Relaxed structures from a DFT study of interstitial H in amorphous In-Ga-Zn oxide (In:Ga:Zn = 1:1:2)

They can include metastable forms and reference structures, such as a clean host or a free molecule. Learned potentials proposed many of the starting structures, and made any amorphous part.

A periodic cell (Ga18HIn18O90Zn36, charge -1), relaxed in HSE06:
163
Lattice="12.7268 0 0 0 12.7268 0 0 0 12.7268" pbc="T T T"
In 4.486 2.55 0.511
Zn 10.58 9.935 0.47
O 4.379 0.431 0.647
Ga 10.613 2.314 0.693
O 11.216 0.386 0.83
Zn 7.769 0.954 0.807
Ga 2.123 5.019 0.839
In 5.699 5.861 0.927
O 3.558 6.206 0.89
O 12.111 8.645 0.991
Zn 0.495 0.269 1.06
O 7.856 5.004 1.057
Ga 9.665 5.484 1.132
Zn 7.856 10.848 1.192
O 1.216 11.264 1.189
O 10.902 4.098 1.352
O 0.64 2.093 1.61
Zn 2.703 7.893 1.67
O 6.407 1.997 1.759
O 8.632 12.429 2.177
O 10.746 10.7 2.308
O 5.841 7.603 2.43
O 6.148 11.393 2.355
Zn 7.139 3.682 2.457
O 1.537 4.643 2.509
Ga 10.514 12.594 2.509
In 4.997 0.526 2.626
O 3.803 2.41 2.585
O 9.396 6.553 2.582
O 10.399 1.908 2.665
O 8.139 9.369 2.685
O 3.364 9.73 2.682
Ga 2.188 11.161 2.686
In 12.423 3.691 2.782
O 5.595 4.861 2.824
Zn 7.769 7.478 2.948
Zn 12.582 8.811 2.853
In 5.441 9.566 2.982
Zn 1.968 1.862 3.083
O 2.864 0 3.324
O 1.541 7.7 3.252
Ga 9.757 9.747 3.529
O 12.027 5.462 3.927
Ga 10.593 6.618 3.936
O 10.986 8.407 3.921
O 0.914 10.415 3.93
O 8.236 3.769 4.02
Zn 1.569 5.842 4.05
In 7.485 11.836 4.038
Ga 9.413 2.41 4.103
O 11.558 12.636 4.102
In 4.319 3.621 4.151
In 5.147 6.545 4.213
O 0.65 2.627 4.425
O 5.618 0.376 4.626
O 8.291 0.969 4.616
O 3.493 5.46 4.604
In 2.415 9.056 4.677
O 7.097 6.873 4.878
O 4.405 8.441 4.868
O 6.391 10.138 4.88
O 9.106 10.746 4.947
Ga 12.505 11.408 5.084
Zn 3.627 0.134 5.219
Zn 12.114 1.437 5.343
Zn 7.97 5.106 5.412
O 9.83 5.902 5.414
Zn 6.733 1.868 5.494
O 3.292 2.085 5.534
O 5.754 3.503 5.637
O 10.41 2.444 5.687
O 3.446 10.954 5.707
Zn 11.9 5.266 5.921
Zn 7.223 8.54 5.913
O 1.171 5.204 5.969
Ga 4.897 9.931 5.988
O 11.745 10.048 6.057
O 0.573 12.654 6.188
Zn 9.266 0.819 6.293
In 1.715 3.234 6.355
O 1.607 8.278 6.371
In 9.863 10.373 6.95
O 11.692 7.211 7.032
O 8.771 8.584 7.039
Ga 12.68 8.761 6.97
Zn 4.641 2.744 7.096
Zn 2.085 6.504 7.093
Zn 9.638 6.744 7.107
O 10.319 12.323 7.146
O 7.891 1.869 7.174
Zn 9.608 3.451 7.429
O 8.332 4.978 7.4
O 5.838 9.148 7.355
O 0.375 2.219 7.572
O 11.395 4.587 7.65
O 3.938 6.577 7.665
O 3.15 3.695 7.907
Ga 0.677 0.41 7.965
O 5.238 1.169 8.01
In 4.193 12.118 8.495
Ga 7.007 1.052 8.569
Ga 11.822 6.208 8.643
Zn 5.07 7.808 8.641
O 0.228 9.554 8.587
Ga 3.995 5.114 8.714
Zn 6.223 10.61 8.664
Zn 10.39 0.37 8.832
O 7.543 12.022 8.844
O 2.253 0.052 8.863
Ga 7.339 5.269 8.943
O 0.999 6.549 8.88
O 10.18 2.38 9.009
O 5.699 4.395 8.964
O 6.889 7.05 9.01
O 9.993 6.913 9.14
In 12.078 3.183 9.243
In 8.495 8.381 9.183
O 9.822 10.043 9.213
O 12.255 0.158 9.35
In 1.594 8.469 9.694
O 3.664 8.297 10.048
Zn 11.575 9.713 10.014
O 7.243 1.937 10.146
O 11.755 5.137 10.183
O 7.106 9.639 10.16
O 1.053 3.351 10.388
O 3.256 5.34 10.412
Zn 5.858 3.19 10.453
O 8.286 4.677 10.454
Zn 1.033 5.388 10.6
O 9.728 0.138 10.665
Zn 9.102 2.062 10.663
Zn 2.905 3.408 10.664
Zn 9.941 5.655 10.721
Ga 2.189 12.319 10.688
O 4.103 12.376 10.749
H 4.237 1.199 10.761
In 8.396 11.3 10.759
O 1.961 10.503 10.856
O 4.3 2.167 10.987
O 12.673 8.289 10.998
In 11.704 0.138 11.407
Zn 3.795 6.87 11.588
Zn 3.616 9.66 11.555
O 11.707 10.78 11.72
O 1.112 0.532 11.818
O 11.574 2.287 11.784
Zn 6.413 8.858 11.778
O 5.713 7.157 12.068
Zn 0.793 2.559 12.239
Zn 7.707 3.953 12.172
Ga 5.263 12.038 12.224
O 7.088 12.305 12.259
O 5.722 4.018 12.371
O 10.25 6.444 12.441
O 8.777 10.02 12.441
O 0.866 5.779 12.484
Zn 12.115 7.034 12.484
In 0.724 9.752 12.479
O 5.179 10.214 12.453
O 2.452 8.518 12.639
O 8.872 2.361 12.656
O 2.626 3.446 12.722

A periodic cell (Ga18In18O90Zn36), relaxed in r2SCAN:
162
Lattice="12.7268 0 0 0 12.7268 0 0 0 12.7268" pbc="T T T"
O 2.387 3.499 0.011
In 4.136 2.491 0.15
O 4.378 0.408 0.481
Zn 10.644 9.932 0.505
Ga 10.66 2.337 0.638
O 11.242 0.409 0.836
Zn 7.859 0.962 0.816
Ga 2.005 5.045 0.889
In 5.605 5.757 0.9
O 7.813 4.941 0.97
Ga 9.617 5.46 1.05
O 3.491 6.176 0.985
O 12.118 8.648 0.953
Zn 0.572 0.277 1.081
Zn 7.911 10.896 1.195
O 10.908 4.119 1.269
O 1.266 11.266 1.263
O 0.654 2.031 1.709
Zn 2.707 7.877 1.658
O 6.582 1.969 1.812
O 8.726 12.431 2.216
O 6.203 11.53 2.303
Zn 7.18 3.689 2.429
O 5.738 7.682 2.449
O 10.815 10.675 2.385
In 5.048 0.677 2.493
O 3.828 2.485 2.467
O 9.305 6.482 2.542
Ga 10.598 12.601 2.537
O 1.462 4.589 2.565
O 10.535 1.985 2.705
O 8.08 9.357 2.664
In 12.346 3.587 2.811
Zn 7.687 7.43 2.836
Zn 12.477 8.721 2.816
O 3.359 9.686 2.772
In 5.466 9.691 2.766
Ga 2.238 11.191 2.779
O 5.703 4.964 2.871
Zn 2.038 1.925 3.081
O 1.413 7.624 3.156
O 3.034 12.722 3.415
Ga 9.727 9.704 3.497
Ga 10.47 6.529 3.933
O 10.912 8.325 3.901
In 4.35 3.773 4.042
O 11.915 5.373 3.968
In 7.468 11.958 4.034
Ga 9.498 2.442 4.124
O 8.162 3.667 4.107
Zn 1.477 5.788 4.058
O 1.018 10.434 4.051
O 11.559 12.629 4.173
In 5.139 6.725 4.309
O 5.756 0.63 4.53
O 0.709 2.586 4.475
O 3.463 5.617 4.539
In 2.308 8.817 4.605
O 8.434 0.96 4.66
O 7.121 7.042 4.844
O 6.239 10.264 4.837
O 8.917 10.505 4.997
Ga 12.527 11.389 5.128
Zn 3.898 0.433 5.241
O 4.258 8.558 5.191
Zn 6.879 2.142 5.322
Zn 12.151 1.438 5.395
Zn 7.776 5.115 5.448
O 9.679 5.877 5.425
O 3.444 2.342 5.488
Zn 7.57 8.879 5.459
O 5.861 3.809 5.597
O 10.479 2.496 5.719
Zn 11.826 5.238 5.941
O 1.132 5.228 5.973
O 11.685 10.021 6.025
Ga 4.87 10.065 6.085
O 0.612 12.617 6.243
In 1.723 3.259 6.304
Zn 9.325 0.906 6.358
O 1.548 8.274 6.402
O 3.958 11.635 6.498
O 11.593 7.208 7.026
Ga 12.607 8.738 6.976
In 9.854 10.337 7.018
O 7.932 2.032 7.137
Zn 4.838 3.122 7.098
Zn 2.058 6.505 7.119
Zn 9.519 6.751 7.11
O 8.622 8.628 7.088
O 10.271 12.303 7.172
Zn 9.52 3.527 7.449
O 8.228 5.043 7.442
O 0.379 2.235 7.552
O 11.31 4.611 7.672
O 3.903 6.517 7.696
O 5.424 9.523 7.735
O 5.319 1.361 7.871
Ga 0.665 0.436 7.983
O 3.129 3.653 7.998
In 4.204 12.487 8.414
Ga 7.055 1.235 8.546
O 0.18 9.577 8.573
Ga 11.787 6.232 8.669
Zn 4.974 7.825 8.656
Zn 10.411 0.374 8.844
Zn 6.401 10.645 8.78
O 5.599 4.349 8.923
Ga 3.884 5.16 8.907
O 0.958 6.551 8.852
O 7.407 12.163 8.927
O 2.3 0.399 8.967
O 10.124 2.372 8.995
Ga 7.23 5.283 8.992
O 9.952 6.92 9.146
O 6.771 7.078 9.07
In 11.999 3.231 9.237
In 8.441 8.345 9.244
O 12.269 0.097 9.347
O 9.786 10.057 9.27
Zn 2.667 2.547 9.597
In 1.571 8.457 9.667
O 3.633 8.404 10.03
Zn 11.577 9.741 10.04
O 7.194 2.061 10.157
O 1.071 3.322 10.209
O 11.752 5.165 10.225
O 7.149 9.669 10.293
Zn 5.565 3.071 10.419
O 8.229 4.713 10.463
O 3.162 5.498 10.523
O 4.293 11.913 10.48
Zn 1.164 5.292 10.638
O 9.766 0.17 10.669
Zn 9.074 2.069 10.657
Zn 9.901 5.638 10.718
O 4.028 1.999 10.77
In 8.518 11.279 10.838
Ga 2.368 12.376 10.757
O 1.947 10.594 10.867
O 12.675 8.334 10.999
In 11.777 0.142 11.417
Zn 3.664 9.766 11.487
O 11.652 2.291 11.737
Zn 3.67 6.975 11.67
O 11.733 10.806 11.744
O 1.225 0.569 11.841
Zn 6.33 8.815 11.814
Zn 0.839 2.603 12.098
Zn 7.58 3.859 12.094
O 5.627 7.136 12.102
Ga 5.368 12.033 12.121
O 5.61 3.916 12.341
O 7.179 12.31 12.253
O 10.186 6.506 12.407
Zn 12.06 7.032 12.414
O 0.83 5.853 12.483
In 0.775 9.772 12.491
O 8.875 10.034 12.514
O 8.918 2.357 12.617
O 2.542 8.561 12.631
O 5.2 10.226 12.573
